Relaxed surfaces of Zn2CuCoS4 (I-42m)

Miller indices refer to the conventional cell with roughly a = 5.3 Å, c = 10.6 Å. A slab's termination, or an adsorbate's site, needn't be the most stable one. Unless it was free, the lattice is the bulk crystal's, which may come from another functional.

A (110) slab (3 Co, 3 Cu, 12 S and 6 Zn atoms, net moment 8.3 μB), relaxed in r2SCAN with the first 8 atoms held:
24
Lattice="6.5152 0 0 -2.2584 6.1112 0 0 0 23.4656" pbc="T T F"
Zn 3.258 0 10.81
S 3.188 2.318 10.794
Zn -1.129 3.056 10.81
S -1.199 5.373 10.826
Co 0 0 12.672
S -0.004 2.252 12.672
Cu 2.128 3.056 12.672
S 2.142 5.334 12.672
S -1.217 5.386 6.896
S 3.122 2.364 6.99
Zn 2.971 0.187 7.505
Zn 5.111 3.26 7.505
Cu -2.197 6.068 8.831
Co 2.132 3.053 8.907
S 0.02 2.25 8.951
S 2.153 5.312 8.951
S -1.173 5.355 14.503
S 3.245 2.278 14.551
Zn -1.055 3.043 14.597
Zn 1.037 6.046 14.597
Co 1.816 3.273 15.877
Cu 6.232 0.197 15.95
S 0.009 2.297 16.536
S 2.105 5.307 16.536

A (102) slab (6 Co, 6 Cu, 24 S and 12 Zn atoms, net moment 17.1 μB), relaxed in r2SCAN:
48
Lattice="5.2663 0 0 0 15.0085 0 0 0 23.5995" pbc="T T F"
S 4 1.967 6.905
S 3.95 5.738 6.923
S 3.964 9.386 6.96
S 3.959 13.184 7.098
Cu 4.925 0.085 7.506
Zn 5.015 3.837 7.541
Zn 5.004 11.285 7.599
Co 4.855 7.525 7.688
Zn 2.728 1.916 8.823
S 1.377 0.001 8.921
Cu 2.794 5.693 8.879
Zn 2.7 9.422 8.935
S 1.425 3.853 9.032
S 1.366 7.506 8.954
Co 2.724 13.201 8.956
S 1.431 11.348 9.061
S 3.994 1.966 10.817
S 4.033 5.648 10.823
S 3.994 13.176 10.828
Zn 0.065 0.074 10.855
Co 0.072 3.795 10.871
Zn 0.045 7.576 10.922
S 3.988 9.475 10.872
Cu 0.071 11.323 10.915
Cu 2.704 1.951 12.685
S 1.355 3.799 12.728
Zn 2.678 5.698 12.678
Co 2.705 9.479 12.728
Zn 2.698 13.2 12.744
S 1.361 0.098 12.772
S 1.399 7.626 12.776
S 1.361 11.307 12.782
S 4.064 1.926 14.538
Co 0.091 0.073 14.643
S 3.999 5.767 14.646
S 4.059 9.42 14.568
Zn 0.067 3.852 14.664
Cu 0.161 7.581 14.72
S 4.01 13.273 14.679
Zn 0.095 11.358 14.777
Co 2.222 5.749 15.911
Zn 2.371 1.989 16.001
Zn 2.382 9.436 16.059
Cu 2.292 13.189 16.094
S 1.326 0.09 16.501
S 1.33 3.887 16.639
S 1.317 7.536 16.676
S 1.366 11.306 16.694

A (111) slab (6 Co, 6 Cu, 24 S and 12 Zn atoms, net moment 17.7 μB), relaxed in r2SCAN with the first 20 atoms held:
48
Lattice="7.4476 0 0 -3.7238 11.3221 0 0 0 24.2805" pbc="T T F"
Co 0 5.049 10.177
Cu 3.724 5.049 10.177
S 0 0.601 10.617
S 3.724 0.612 10.587
Zn 1.862 1.912 11.056
Zn 5.586 1.912 11.056
S -1.878 8.878 11.511
S 1.878 8.878 11.511
Cu 0 10.097 11.936
Co 3.724 10.097 11.936
S 0 5.661 12.345
S 3.724 5.65 12.375
Zn -1.862 6.961 12.815
Zn 1.862 6.961 12.815
S 1.878 2.605 13.269
S 5.57 2.605 13.269
Cu 0 3.824 13.694
Co 3.724 3.824 13.694
S 0 10.699 14.134
S 3.724 10.709 14.103
S 0 1.75 6.834
S 3.724 1.694 7.049
Zn 1.787 2.583 7.835
Zn 5.661 2.583 7.835
S -1.822 10.132 8.135
S 1.822 10.132 8.135
Cu 0 0.017 8.371
Co 0 11.252 8.398
S 0 6.817 8.824
S 3.724 6.869 8.878
Zn -1.847 8.084 9.282
Zn 1.847 8.084 9.282
S 1.849 3.822 9.73
S 5.599 3.822 9.73
Zn 1.858 0.694 14.639
Zn 5.589 0.694 14.639
Cu 3.724 8.704 14.946
Co 0 8.717 15.061
S -1.869 7.539 15.168
S 1.869 7.539 15.168
Zn 1.835 5.401 15.762
Zn 5.613 5.401 15.762
S 3.724 4.246 15.991
S 0 4.196 16.123
Co 0 2.025 16.684
Cu 3.724 2.162 16.734
S 1.879 1.018 16.961
S 5.569 1.018 16.961

A (112) slab (4 Co, 4 Cu, 16 S and 8 Zn atoms, net moment 11.9 μB), relaxed in r2SCAN with the first 16 atoms held:
32
Lattice="6.5152 0 0 0 7.4476 0 0 0 24.11" pbc="T T F"
S 0.004 3.724 10.126
S 6.501 0 10.152
S 3.327 1.846 10.191
S 3.327 5.602 10.191
Co 4.387 0 10.929
Zn 1.129 1.862 10.929
Cu 4.387 3.724 10.929
Zn 1.129 5.586 10.929
S 4.391 0 13.181
S 1.199 1.878 13.247
S 4.373 3.724 13.208
S 1.199 5.57 13.247
Cu 2.258 0 13.984
Zn 5.516 1.862 13.984
Co 2.258 3.724 13.984
Zn 5.516 5.586 13.984
S 2.177 0 7.017
S 2.096 3.724 7.171
S 5.525 1.908 7.274
S 5.525 5.54 7.274
Zn 3.243 1.815 7.839
Co 0.028 3.724 7.839
Zn 3.243 5.633 7.839
Cu 0.091 0 7.855
S 2.169 0 16.388
S 5.522 1.854 16.386
S 2.191 3.724 16.36
S 5.522 5.593 16.386
Zn 3.336 1.858 16.48
Zn 3.336 5.59 16.48
Cu 0.048 3.724 16.565
Co 0.04 0 16.863
